Relaxed structures: P-3m1 SrMg2N2(10-11) on P63mc CdSe(10-10)

5 cells of SrMg2N2(10-11) on 4 of CdSe(10-10), with [1-543] along [2-42-3]; the film is strained by −0.2% and −3.9% in the plane and +1.6% along its normal. The learned potential PET-MAD placed the film on the substrate, for up to three pairs of terminations. DFT then relaxed up to 6 Å on each side of the interface, with the rest of the substrate held and the rest of the film rigid, and the same atoms of each slab alone.

The interface (48 Cd, 70 Mg, 70 N, 48 Se and 35 Sr atoms), relaxed in r2SCAN+rVV10:
271
Lattice="8.6569 7.0487 0 -8.6569 7.0487 0 0 0 53.76" pbc="T T F"
Se -2.165 4.154 6.596
Se 2.163 4.154 6.596
Se -2.165 11.203 6.596
Se 2.163 11.203 6.596
Cd -6.49 6.536 7.433
Cd -2.161 6.535 7.433
Cd 2.167 6.535 7.433
Cd 6.496 6.535 7.433
Cd -4.328 3.524 7.944
Cd 0 3.524 7.944
Cd 4.329 3.524 7.944
Cd 0 10.572 7.944
Se 0.001 0.805 8.064
Se -4.327 7.853 8.064
Se 0.001 7.853 8.064
Se 4.329 7.853 8.064
Se -4.329 4.354 10.498
Se -0.001 4.354 10.498
Se 4.328 4.354 10.498
Se -0.001 11.402 10.498
Cd -4.328 7.003 10.584
Cd 0.001 7.003 10.584
Cd 4.329 7.003 10.584
Cd 0.001 14.052 10.584
Cd -2.164 3.523 11.776
Cd 2.164 3.523 11.776
Se -6.493 7.919 11.776
Se -2.164 7.919 11.776
Se 2.164 7.919 11.776
Se 6.493 7.919 11.776
Cd -2.164 10.571 11.776
Cd 2.164 10.571 11.776
Se -2.164 4.394 14.275
Se 2.164 4.394 14.275
Cd -6.493 7.047 14.275
Cd -2.164 7.047 14.275
Cd 2.164 7.047 14.275
Cd 6.493 7.047 14.275
Se -2.164 11.443 14.275
Se 2.164 11.443 14.275
Se 0 0.87 15.524
Cd 0 3.523 15.524
Se -4.329 7.919 15.524
Se 0 7.919 15.524
Se 4.329 7.919 15.524
Cd -4.329 10.571 15.524
Cd 0 10.571 15.524
Cd 4.329 10.571 15.524
Se -4.329 4.394 18.023
Se 0 4.394 18.023
Se 4.328 4.394 18.023
Cd -4.329 7.047 18.023
Cd 0 7.047 18.023
Cd 4.329 7.047 18.023
Se 0 11.443 18.023
Cd 0 14.096 18.023
Cd -2.164 3.523 19.273
Cd 2.164 3.523 19.273
Se -6.493 7.919 19.273
Se -2.164 7.919 19.273
Se 2.164 7.919 19.273
Se 6.493 7.919 19.273
Cd -2.164 10.571 19.273
Cd 2.164 10.571 19.273
Se -2.164 4.394 21.772
Se 2.164 4.394 21.772
Cd -6.493 7.047 21.772
Cd -2.164 7.047 21.772
Cd 2.164 7.047 21.772
Cd 6.493 7.047 21.772
Se -2.164 11.443 21.772
Se 2.164 11.443 21.772
Se 0.005 0.902 22.909
Se -4.327 8.008 22.878
Se -0.001 8.006 22.879
Se 4.323 7.951 22.909
Cd -4.324 3.551 23.082
Cd -0.005 3.551 23.082
Cd 4.303 3.61 23.099
Cd 0.025 10.657 23.098
Cd 4.306 6.937 25.305
Cd -4.347 6.971 25.261
Cd 0.016 6.969 25.262
Cd 0.019 13.989 25.307
Se -4.264 4.345 25.613
Se -0.08 4.344 25.614
Se 4.136 4.312 25.732
Se 0.177 11.362 25.73
Cd -2.172 10.341 26.145
Se -2.165 7.777 26.45
Se 6.49 7.869 26.406
Se -6.475 7.748 26.544
Se 2.145 7.753 26.541
Cd -2.175 3.359 27.084
Cd 2.519 10.29 27.146
Cd 1.782 3.233 27.153
Mg 4.782 5.149 28.726
Mg -5.737 5.601 28.663
Mg 1.369 5.595 28.666
Mg -2.184 5.692 28.669
Mg -0.495 12.202 28.726
Sr -0.424 1.111 29.073
Sr 4.71 8.157 29.059
N -2.184 3.453 29.324
N 1.344 3.422 29.361
N 6.471 6.143 29.42
N -7.498 6.208 29.45
N -3.97 6.323 29.393
N -0.397 6.322 29.393
Sr -5.542 8.42 29.409
Sr 1.171 8.421 29.396
Sr -2.186 8.547 29.368
N 2.944 10.473 29.357
N 3.128 6.205 29.45
N -3.907 10.348 29.796
N -0.463 10.349 29.793
Mg -3.941 4.307 30.146
Mg -0.428 4.307 30.149
Mg 3.014 4.313 30.389
Mg 1.275 11.362 30.385
Mg -2.185 11.344 30.504
Mg -3.909 6.69 31.433
Mg -0.46 6.692 31.432
Mg 3.036 6.719 31.45
Mg 6.47 6.723 31.443
Mg -7.406 6.717 31.451
N -0.462 0.626 32.17
Sr -2.186 2.627 32.2
N -2.184 7.634 32.184
N -5.658 7.661 32.158
N 1.288 7.662 32.158
N 4.748 7.675 32.172
Sr 1.251 2.614 32.302
Sr -3.921 9.667 32.342
Sr -0.447 9.667 32.34
Sr 3.035 9.663 32.299
N -3.918 4.645 32.351
N -0.451 4.645 32.352
N 2.988 4.658 32.479
N -2.185 11.727 32.544
N 1.299 11.708 32.477
Mg -5.641 5.644 33.131
Mg -2.184 5.632 33.116
Mg 1.272 5.645 33.132
Mg 4.738 5.643 33.166
Mg -0.452 12.692 33.166
Mg -0.454 0.99 34.28
Mg -5.648 8.039 34.28
Mg -2.185 8.039 34.28
Mg 1.277 8.039 34.28
Mg 4.74 8.039 34.28
N -2.186 1.962 35.004
N 1.277 1.962 35.004
N -3.917 9.011 35.004
N -0.454 9.011 35.004
N 3.008 9.011 35.004
Sr -3.916 4.005 35.134
Sr -0.453 4.005 35.134
Sr 3.009 4.005 35.134
Sr -2.185 11.054 35.134
Sr 1.278 11.054 35.134
N -5.647 6.049 35.268
N -2.184 6.049 35.268
N 1.279 6.049 35.268
N 4.742 6.048 35.268
N -0.453 13.097 35.268
Mg -7.379 7.019 35.992
Mg -3.916 7.019 35.992
Mg -0.453 7.019 35.992
Mg 3.01 7.019 35.992
Mg 6.472 7.019 35.992
Mg -2.185 2.367 37.123
Mg 1.277 2.367 37.123
Mg -3.917 9.415 37.123
Mg -0.454 9.415 37.123
Mg 3.009 9.415 37.123
N -3.917 3.338 37.847
N -0.454 3.338 37.847
N 3.008 3.338 37.847
N -2.186 10.387 37.847
N 1.277 10.387 37.847
Sr -5.648 5.382 37.978
Sr -2.185 5.382 37.978
Sr 1.278 5.382 37.978
Sr 4.741 5.382 37.978
Sr -0.453 12.43 37.978
N -7.378 7.425 38.111
N -3.915 7.425 38.111
N -0.453 7.425 38.111
N 3.01 7.425 38.111
N 6.473 7.425 38.111
Mg -0.453 1.347 38.836
Mg -5.647 8.396 38.836
Mg -2.184 8.396 38.836
Mg 1.278 8.396 38.836
Mg 4.741 8.396 38.836
Mg -3.917 3.743 39.967
Mg -0.454 3.743 39.967
Mg 3.009 3.743 39.967
Mg -2.185 10.792 39.967
Mg 1.277 10.792 39.967
N -5.649 4.714 40.691
N -2.186 4.714 40.691
N 1.277 4.714 40.691
N 4.74 4.714 40.691
N -0.454 11.763 40.691
Sr -7.379 6.758 40.821
Sr -3.916 6.758 40.821
Sr -0.454 6.758 40.821
Sr 3.009 6.758 40.821
Sr 6.472 6.758 40.821
N -0.453 1.752 40.955
N -5.647 8.801 40.955
N -2.184 8.801 40.955
N 1.279 8.801 40.955
N 4.741 8.801 40.955
Mg -2.184 2.723 41.679
Mg 1.278 2.723 41.679
Mg -3.916 9.772 41.679
Mg -0.453 9.772 41.679
Mg 3.01 9.772 41.679
Mg -5.65 5.109 42.808
Mg -2.187 5.109 42.808
Mg 1.276 5.109 42.808
Mg 4.738 5.109 42.808
Mg -0.456 12.157 42.808
N -7.381 6.083 43.482
N -3.918 6.083 43.482
N -0.455 6.083 43.482
N 3.008 6.083 43.482
N 6.47 6.083 43.482
Sr -0.454 1.112 43.65
Sr -5.648 8.161 43.65
Sr -2.185 8.161 43.65
Sr 1.278 8.161 43.65
Sr 4.74 8.161 43.65
N -2.186 3.12 43.804
N 1.277 3.12 43.804
N -3.917 10.169 43.804
N -0.454 10.169 43.804
N 3.008 10.169 43.804
Mg -3.918 4.056 44.555
Mg -0.455 4.056 44.555
Mg 3.008 4.056 44.555
Mg -2.186 11.104 44.555
Mg 1.277 11.104 44.555
Mg -7.381 6.529 45.534
Mg -3.919 6.529 45.534
Mg -0.456 6.529 45.534
Mg 3.007 6.529 45.534
Mg 6.47 6.529 45.534
N -0.455 0.422 46.259
N -5.649 7.471 46.259
N -2.187 7.471 46.259
N 1.276 7.471 46.259
N 4.739 7.471 46.259
N -3.917 4.537 46.638
N -0.455 4.537 46.638
N 3.008 4.537 46.638
N -2.186 11.585 46.638
N 1.277 11.585 46.638
Sr -2.184 2.344 46.739
Sr 1.279 2.344 46.739
Sr -3.915 9.392 46.739
Sr -0.453 9.392 46.739
Sr 3.01 9.392 46.739
Mg -5.649 5.505 47.186
Mg -2.187 5.505 47.186
Mg 1.276 5.505 47.186
Mg 4.739 5.505 47.186
Mg -0.455 12.553 47.186

The strained slab of P-3m1 SrMg2N2(10-11) alone (70 Mg, 70 N and 35 Sr atoms), relaxed in r2SCAN+rVV10:
175
Lattice="8.6569 7.0487 0 -8.6569 7.0487 0 0 0 32" pbc="T T F"
Mg -5.648 5.239 6.809
Mg -2.185 5.24 6.809
Mg 1.278 5.239 6.809
Mg 4.74 5.239 6.809
Mg -0.454 12.288 6.809
Sr -0.453 1.352 7.263
N -7.379 6.212 7.344
N -3.916 6.212 7.344
N -0.454 6.212 7.344
N 3.009 6.211 7.344
N 6.472 6.212 7.344
Sr -5.647 8.398 7.266
Sr -2.184 8.4 7.263
Sr 1.279 8.398 7.266
Sr 4.741 8.399 7.265
N -2.185 3.279 7.724
N 1.278 3.279 7.724
N -3.916 10.327 7.724
N -0.454 10.327 7.724
N 3.009 10.327 7.725
Mg -3.916 4.22 8.443
Mg -0.454 4.22 8.443
Mg 3.009 4.22 8.443
Mg -2.185 11.269 8.443
Mg 1.278 11.268 8.443
Mg -7.379 6.697 9.431
Mg -3.916 6.697 9.432
Mg -0.454 6.697 9.432
Mg 3.01 6.697 9.432
Mg 6.472 6.697 9.432
N -0.453 0.596 10.16
N -5.648 7.644 10.159
N -2.185 7.644 10.16
N 1.278 7.644 10.159
N 4.741 7.644 10.159
Sr -2.185 2.594 10.33
Sr 1.278 2.594 10.331
Sr -3.916 9.643 10.331
Sr -0.453 9.643 10.33
Sr 3.009 9.644 10.331
N -3.916 4.676 10.487
N -0.453 4.676 10.487
N 3.01 4.676 10.487
N -2.184 11.725 10.487
N 1.278 11.725 10.487
Mg -5.647 5.642 11.167
Mg -2.185 5.642 11.168
Mg 1.278 5.642 11.168
Mg 4.741 5.642 11.168
Mg -0.453 12.691 11.168
Mg -0.453 0.984 12.301
Mg -5.648 8.032 12.301
Mg -2.185 8.032 12.301
Mg 1.278 8.032 12.301
Mg 4.741 8.032 12.301
N -2.185 1.955 13.025
N 1.278 1.955 13.025
N -3.917 9.004 13.025
N -0.454 9.004 13.025
N 3.009 9.004 13.025
Sr -3.916 3.999 13.155
Sr -0.453 3.999 13.155
Sr 3.01 3.999 13.155
Sr -2.184 11.047 13.155
Sr 1.278 11.047 13.155
N -5.646 6.042 13.289
N -2.183 6.042 13.289
N 1.279 6.042 13.289
N 4.742 6.042 13.289
N -0.452 13.091 13.289
Mg -7.378 7.013 14.013
Mg -3.915 7.013 14.013
Mg -0.453 7.013 14.013
Mg 3.01 7.013 14.013
Mg 6.473 7.013 14.013
Mg -2.185 2.36 15.145
Mg 1.278 2.36 15.145
Mg -3.916 9.409 15.145
Mg -0.454 9.409 15.145
Mg 3.009 9.409 15.145
N -3.917 3.332 15.869
N -0.454 3.332 15.869
N 3.009 3.332 15.869
N -2.185 10.38 15.869
N 1.278 10.38 15.869
Sr -5.647 5.375 15.999
Sr -2.184 5.375 15.999
Sr 1.278 5.375 15.999
Sr 4.741 5.375 15.999
Sr -0.453 12.424 15.999
N -7.378 7.418 16.133
N -3.915 7.418 16.133
N -0.452 7.418 16.133
N 3.011 7.418 16.133
N 6.473 7.418 16.133
Mg -0.453 1.34 16.857
Mg -5.647 8.389 16.857
Mg -2.184 8.389 16.857
Mg 1.279 8.389 16.857
Mg 4.742 8.389 16.857
Mg -3.916 3.736 17.988
Mg -0.454 3.736 17.988
Mg 3.009 3.736 17.988
Mg -2.185 10.785 17.988
Mg 1.278 10.785 17.988
N -5.648 4.708 18.712
N -2.185 4.708 18.712
N 1.278 4.708 18.712
N 4.74 4.708 18.712
N -0.454 11.757 18.712
Sr -7.378 6.751 18.843
Sr -3.916 6.751 18.843
Sr -0.453 6.751 18.843
Sr 3.01 6.751 18.843
Sr 6.472 6.751 18.843
N -0.452 1.746 18.976
N -5.646 8.795 18.976
N -2.183 8.795 18.976
N 1.279 8.795 18.976
N 4.742 8.795 18.976
Mg -2.184 2.716 19.701
Mg 1.279 2.716 19.701
Mg -3.915 9.765 19.701
Mg -0.453 9.765 19.701
Mg 3.01 9.765 19.701
Mg -5.649 5.102 20.83
Mg -2.187 5.102 20.83
Mg 1.276 5.102 20.83
Mg 4.739 5.102 20.83
Mg -0.455 12.151 20.83
N -7.38 6.076 21.503
N -3.917 6.076 21.503
N -0.455 6.076 21.503
N 3.008 6.076 21.503
N 6.471 6.076 21.503
Sr -0.453 1.106 21.672
Sr -5.647 8.154 21.672
Sr -2.184 8.154 21.672
Sr 1.278 8.154 21.672
Sr 4.741 8.154 21.672
N -2.185 3.114 21.826
N 1.278 3.114 21.826
N -3.917 10.162 21.826
N -0.454 10.162 21.826
N 3.009 10.162 21.826
Mg -3.917 4.049 22.576
Mg -0.454 4.049 22.576
Mg 3.008 4.049 22.576
Mg -2.186 11.098 22.576
Mg 1.277 11.098 22.576
Mg -7.381 6.522 23.555
Mg -3.918 6.522 23.555
Mg -0.455 6.522 23.555
Mg 3.007 6.522 23.555
Mg 6.47 6.522 23.555
N -0.455 0.415 24.28
N -5.649 7.464 24.28
N -2.186 7.464 24.28
N 1.277 7.464 24.28
N 4.739 7.464 24.28
N -3.917 4.53 24.659
N -0.454 4.53 24.659
N 3.009 4.53 24.659
N -2.186 11.579 24.659
N 1.277 11.579 24.659
Sr -2.183 2.337 24.76
Sr 1.279 2.337 24.76
Sr -3.915 9.386 24.76
Sr -0.452 9.386 24.76
Sr 3.011 9.386 24.76
Mg -5.649 5.498 25.208
Mg -2.186 5.498 25.208
Mg 1.277 5.498 25.208
Mg 4.739 5.498 25.208
Mg -0.455 12.547 25.208
